Relaxed structures from a DFT study of the CsCl-type NiAl(110) / 6.9 F atoms per nm² / CsCl-type NiAl(110) junction

They can include metastable forms and reference structures, such as a clean host or a free molecule. Learned potentials proposed many of the starting structures, and made any amorphous part.

One of the parted halves (Al29F4Ni29), relaxed in r2SCAN with the first 20 atoms held:
62
Lattice="7.0148 0 0 2.3382 8.267 0 0 0 34" pbc="T T F"
Ni 0.073 0.089 24.731
Al 2.411 0.916 24.731
Ni 4.749 1.742 24.731
Al 7.087 2.569 24.731
Ni 2.411 3.396 24.731
Al 4.749 4.222 24.731
Ni 7.087 5.049 24.731
Al 2.411 5.876 24.731
Ni 4.749 6.703 24.731
Al 7.087 7.529 24.731
Ni 3.58 0.089 26.756
Al 5.918 0.916 26.756
Ni 1.242 1.742 26.756
Al 3.58 2.569 26.756
Ni 5.918 3.396 26.756
Al 1.242 4.222 26.756
Ni 3.58 5.049 26.756
Al 5.918 5.876 26.756
Ni 8.257 6.703 26.756
Al 3.58 7.529 26.756
F 1.42 2.39 15.517
F 6.132 3.75 15.486
F 3.514 4.591 15.566
F 8.078 5.867 15.581
Al 2.288 1.063 16.533
Al 6.867 2.367 16.482
Al 2.628 5.936 16.49
Al 5.02 4.578 16.662
Al 7.12 7.101 16.695
Ni 4.729 1.231 16.831
Ni 0.059 0.021 16.925
Ni 4.723 7.005 16.895
Al 3.528 2.581 18.52
Ni 5.856 3.288 18.574
Al 8.151 4.256 18.635
Ni 6.008 5.809 18.57
Ni 3.525 0.081 18.743
Ni 1.175 1.794 18.672
Ni 3.563 5.081 18.654
Ni 8.354 6.643 18.735
Al 5.901 0.852 18.78
Al 3.582 7.541 18.818
Ni 2.415 3.39 20.613
Al 4.781 4.236 20.609
Al 2.388 0.935 20.701
Ni 4.704 1.761 20.659
Al 7.068 2.584 20.695
Ni 7.096 5.063 20.7
Al 2.43 5.852 20.733
Ni 4.792 6.675 20.688
Al 7.074 7.491 20.667
Ni 0.052 0.086 20.758
Ni 3.581 0.091 22.707
Al 5.895 0.931 22.715
Ni 1.221 1.725 22.727
Al 3.564 2.576 22.694
Ni 5.91 3.406 22.702
Al 1.249 4.215 22.693
Ni 3.603 5.035 22.71
Al 5.931 5.872 22.719
Ni 8.266 6.716 22.735
Al 3.597 7.514 22.716

One of the parted halves (Al24FNi24), relaxed in r2SCAN with the first 20 atoms held:
49
Lattice="7.0148 0 0 2.3382 8.267 0 0 0 34" pbc="T T F"
Ni 3.507 0 6.5
Al 5.846 0.827 6.5
Ni 1.169 1.653 6.5
Al 3.507 2.48 6.5
Ni 5.846 3.307 6.5
Al 1.169 4.133 6.5
Ni 3.507 4.96 6.5
Al 5.846 5.787 6.5
Ni 8.184 6.614 6.5
Al 3.507 7.44 6.5
Ni 0 0 8.525
Al 2.338 0.827 8.525
Ni 4.676 1.653 8.525
Al 7.015 2.48 8.525
Ni 2.338 3.307 8.525
Al 4.676 4.133 8.525
Ni 7.015 4.96 8.525
Al 2.338 5.787 8.525
Ni 4.676 6.614 8.525
Al 7.015 7.44 8.525
Al 5.839 0.822 10.527
Ni 1.171 1.657 10.534
Ni 5.837 3.314 10.538
Al 8.181 4.14 10.548
Al 5.86 5.776 10.54
Al 3.507 7.437 10.507
Al 3.498 2.485 10.552
Ni 3.495 4.962 10.578
Ni 8.192 6.608 10.592
Ni 5.853 8.261 10.557
Ni 0.008 0.005 12.485
Al 2.327 0.817 12.548
Ni 4.682 1.629 12.529
Al 7.002 2.465 12.523
Ni 4.707 6.614 12.461
Ni 2.288 3.35 12.593
Al 4.629 4.126 12.588
Ni 7.023 4.943 12.592
Al 2.378 5.827 12.684
Al 7.065 7.401 12.654
Ni 3.464 0.01 14.437
Ni 1.197 1.691 14.446
Ni 5.864 3.294 14.422
Ni 3.525 7.48 14.419
Al 5.913 0.788 14.596
Al 3.561 2.427 14.595
Al 5.54 5.783 14.578
Al 8.108 4.081 14.699
F 1.791 5.117 15.823

One of the parted halves (Al29F3Ni29), relaxed in r2SCAN with the first 20 atoms held:
61
Lattice="7.0148 0 0 2.3382 8.267 0 0 0 34" pbc="T T F"
Ni 0.073 0.089 24.731
Al 2.411 0.916 24.731
Ni 4.749 1.742 24.731
Al 7.087 2.569 24.731
Ni 2.411 3.396 24.731
Al 4.749 4.222 24.731
Ni 7.087 5.049 24.731
Al 2.411 5.876 24.731
Ni 4.749 6.703 24.731
Al 7.087 7.529 24.731
Ni 3.58 0.089 26.756
Al 5.918 0.916 26.756
Ni 1.242 1.742 26.756
Al 3.58 2.569 26.756
Ni 5.918 3.396 26.756
Al 1.242 4.222 26.756
Ni 3.58 5.049 26.756
Al 5.918 5.876 26.756
Ni 8.257 6.703 26.756
Al 3.58 7.529 26.756
F 1.455 2.401 15.534
F 6.134 3.756 15.5
F 8.061 5.855 15.598
Al 2.299 1.017 16.537
Al 6.901 2.383 16.495
Al 2.542 5.987 16.606
Al 7.074 7.139 16.695
Ni 4.744 1.27 16.82
Al 5.144 4.622 16.767
Ni 4.668 6.922 16.82
Ni 0.031 0.055 16.93
Al 3.534 2.567 18.507
Ni 5.887 3.276 18.61
Al 8.14 4.257 18.638
Ni 3.527 5.015 18.592
Ni 6.002 5.843 18.631
Ni 3.492 0.068 18.692
Ni 1.179 1.777 18.684
Ni 8.338 6.662 18.741
Al 5.886 0.851 18.788
Al 3.582 7.516 18.797
Ni 2.417 3.382 20.603
Al 4.777 4.244 20.597
Ni 0.056 0.074 20.748
Al 2.393 0.926 20.696
Ni 4.706 1.768 20.664
Al 7.073 2.578 20.707
Ni 7.102 5.063 20.716
Al 2.432 5.844 20.721
Ni 4.777 6.68 20.696
Al 7.06 7.5 20.669
Ni 3.587 0.107 22.715
Al 5.9 0.932 22.711
Ni 1.226 1.727 22.725
Al 3.569 2.581 22.692
Ni 5.915 3.416 22.707
Al 1.255 4.216 22.695
Ni 3.607 5.037 22.706
Al 5.93 5.881 22.72
Ni 8.264 6.717 22.731
Al 3.597 7.517 22.717

One of the parted halves (Al24F2Ni24), relaxed in r2SCAN with the first 20 atoms held:
50
Lattice="7.0148 0 0 2.3382 8.267 0 0 0 34" pbc="T T F"
Ni 3.507 0 6.5
Al 5.846 0.827 6.5
Ni 1.169 1.653 6.5
Al 3.507 2.48 6.5
Ni 5.846 3.307 6.5
Al 1.169 4.133 6.5
Ni 3.507 4.96 6.5
Al 5.846 5.787 6.5
Ni 8.184 6.614 6.5
Al 3.507 7.44 6.5
Ni 0 0 8.525
Al 2.338 0.827 8.525
Ni 4.676 1.653 8.525
Al 7.015 2.48 8.525
Ni 2.338 3.307 8.525
Al 4.676 4.133 8.525
Ni 7.015 4.96 8.525
Al 2.338 5.787 8.525
Ni 4.676 6.614 8.525
Al 7.015 7.44 8.525
Al 5.828 0.822 10.526
Ni 1.165 1.647 10.514
Al 3.492 2.486 10.548
Al 8.18 4.138 10.539
Al 5.861 5.773 10.543
Al 3.511 7.421 10.523
Ni 5.818 3.32 10.551
Ni 3.502 4.956 10.609
Ni 8.203 6.602 10.586
Ni 5.849 8.258 10.551
Al 2.304 0.808 12.519
Ni 4.628 1.638 12.537
Al 6.992 2.443 12.483
Ni 4.743 6.592 12.501
Ni 9.334 8.251 12.484
Ni 2.279 3.327 12.578
Ni 7.02 4.911 12.588
Al 7.053 7.414 12.613
Al 4.634 4.145 12.664
Al 2.363 5.815 12.712
Ni 3.44 0.075 14.426
Ni 1.101 1.581 14.378
Ni 5.86 3.11 14.392
Ni 3.545 7.412 14.399
Al 5.853 0.691 14.607
Al 5.867 5.868 14.628
Al 3.462 2.524 14.667
Al 8.084 4.011 14.739
F 2.592 3.838 15.743
F 7.337 5.374 15.726

One of the parted halves (Al29F2Ni29), relaxed in r2SCAN with the first 20 atoms held:
60
Lattice="7.0148 0 0 2.3382 8.267 0 0 0 34" pbc="T T F"
Ni 0.073 0.089 24.731
Al 2.411 0.916 24.731
Ni 4.749 1.742 24.731
Al 7.087 2.569 24.731
Ni 2.411 3.396 24.731
Al 4.749 4.222 24.731
Ni 7.087 5.049 24.731
Al 2.411 5.876 24.731
Ni 4.749 6.703 24.731
Al 7.087 7.529 24.731
Ni 3.58 0.089 26.756
Al 5.918 0.916 26.756
Ni 1.242 1.742 26.756
Al 3.58 2.569 26.756
Ni 5.918 3.396 26.756
Al 1.242 4.222 26.756
Ni 3.58 5.049 26.756
Al 5.918 5.876 26.756
Ni 8.257 6.703 26.756
Al 3.58 7.529 26.756
F 1.912 4.811 15.445
F 6.383 3.8 15.547
Al 2.561 5.906 16.54
Al 2.374 0.907 16.615
Al 6.95 2.39 16.591
Ni 0.059 0.041 16.782
Ni 4.753 1.495 16.844
Al 5.279 4.59 16.782
Al 7.028 7.401 16.799
Ni 4.682 6.826 16.891
Al 3.529 2.626 18.527
Ni 1.191 1.838 18.642
Ni 3.618 5.086 18.649
Ni 8.417 6.659 18.639
Ni 3.494 0.128 18.738
Ni 5.894 3.302 18.666
Al 8.167 4.287 18.653
Ni 6.068 5.875 18.654
Al 5.904 0.86 18.752
Al 3.588 7.583 18.778
Ni 2.423 3.404 20.616
Al 4.778 4.241 20.639
Al 7.081 7.478 20.634
Ni 0.046 0.073 20.741
Al 2.38 0.946 20.708
Ni 4.71 1.749 20.663
Al 7.081 2.567 20.712
Ni 7.094 5.038 20.732
Al 2.427 5.861 20.707
Ni 4.773 6.693 20.684
Ni 3.586 0.092 22.699
Al 5.898 0.92 22.71
Ni 1.226 1.729 22.734
Al 3.569 2.575 22.695
Ni 5.911 3.4 22.72
Al 1.254 4.213 22.699
Ni 3.6 5.042 22.712
Al 5.924 5.876 22.719
Ni 8.255 6.704 22.722
Al 3.59 7.518 22.713
